Relaxed structures: YCl

In YCl, a fraction x of the Y atoms was replaced by La. Every composition used one cell of 12 atoms with 6 of these sites, and the atoms and the lattice relaxed.

YCl (C2/m), relaxed in rVV10 (our DFT code):
{"group": "C2/m", "cell": {"a": 6.461, "b": 3.73, "c": 9.528, "beta": 103.06}, "sites": [["Cl", "4i", 0.1145, 0.5, 0.8437], ["Y", "4i", 0.1156, 0, 0.3468]]}

YCl (C2/m), relaxed in optPBE-vdW (VASP):
{"group": "C2/m", "cell": {"a": 6.468, "b": 3.734, "c": 9.658, "beta": 102.92}, "sites": [["Cl", "4i", 0.113, 0.5, 0.8382], ["Y", "4i", 0.1164, 0, 0.3494]]}

YCl (C2/m), relaxed in r2SCAN+D3(BJ) (our DFT code):
{"group": "C2/m", "cell": {"a": 6.47, "b": 3.736, "c": 9.535, "beta": 103.06}, "sites": [["Cl", "4i", 0.1129, 0.5, 0.8389], ["Y", "4i", 0.1157, 0, 0.347]]}

LaY5Cl6 (Cm), relaxed in r2SCAN+D3(BJ) (our DFT code):
{"group": "Cm", "cell": {"a": 6.528, "b": 11.302, "c": 9.571, "beta": 103.1}, "sites": [["Cl", "2a", 0.1163, 0.5, 0.8389], ["Cl", "2a", 0.3961, 0, 0.1586], ["Cl", "4b", 0.1114, 0.1678, 0.8389], ["Cl", "4b", 0.3813, 0.3284, 0.1588], ["La", "2a", 0.1212, 0, 0.3635], ["Y", "2a", 0.3914, 0.5, 0.654], ["Y", "4b", 0.1133, 0.3334, 0.3401], ["Y", "4b", 0.3816, 0.1633, 0.6546]]}

La2YCl3 (C2/m), relaxed in optPBE-vdW (VASP):
{"group": "C2/m", "cell": {"a": 6.792, "b": 11.682, "c": 9.57, "beta": 101.03}, "sites": [["Cl", "4i", 0.1299, 0.5, 0.8412], ["Cl", "8j", 0.1192, 0.1652, 0.8413], ["La", "8j", 0.1127, 0.3381, 0.36], ["Y", "4i", 0.0931, 0, 0.3287]]}

La2YCl3 (C2/m), relaxed in r2SCAN+D3(BJ) (our DFT code):
{"group": "C2/m", "cell": {"a": 6.713, "b": 11.622, "c": 9.421, "beta": 100.86}, "sites": [["Cl", "4i", 0.1254, 0.5, 0.8401], ["Cl", "8j", 0.1237, 0.1663, 0.8416], ["La", "8j", 0.1115, 0.3374, 0.3647], ["Y", "4i", 0.0881, 0, 0.3218]]}

La2YCl3 (C2/m), relaxed in HSE06+D3(BJ) (our DFT code):
{"group": "C2/m", "cell": {"a": 6.621, "b": 11.499, "c": 9.225, "beta": 101.14}, "sites": [["Cl", "4i", 0.1267, 0.5, 0.8454], ["Cl", "8j", 0.1252, 0.1671, 0.8475], ["La", "8j", 0.1119, 0.3377, 0.3622], ["Y", "4i", 0.087, 0, 0.3194]]}

La5YCl6 (Cm), relaxed in r2SCAN+D3(BJ) (our DFT code):
{"group": "Cm", "cell": {"a": 6.788, "b": 11.75, "c": 9.595, "beta": 105.19}, "sites": [["Cl", "2a", 0.1251, 0.5, 0.8478], ["Cl", "2a", 0.4042, 0, 0.16], ["Cl", "4b", 0.1022, 0.1653, 0.8458], ["Cl", "4b", 0.3857, 0.3254, 0.1613], ["La", "2a", 0.3878, 0.5, 0.6381], ["La", "4b", 0.1298, 0.3336, 0.369], ["La", "4b", 0.3712, 0.1602, 0.6535], ["Y", "2a", 0.1052, 0, 0.2949]]}

LaCl (C2/m), relaxed in rVV10 (our DFT code) (doubtful):
{"group": "C2/m", "cell": {"a": 7.021, "b": 4.056, "c": 9.597, "beta": 104.18}, "sites": [["Cl", "4i", 0.1172, 0.5, 0.8521], ["La", "4i", 0.1132, 0, 0.3392]]}
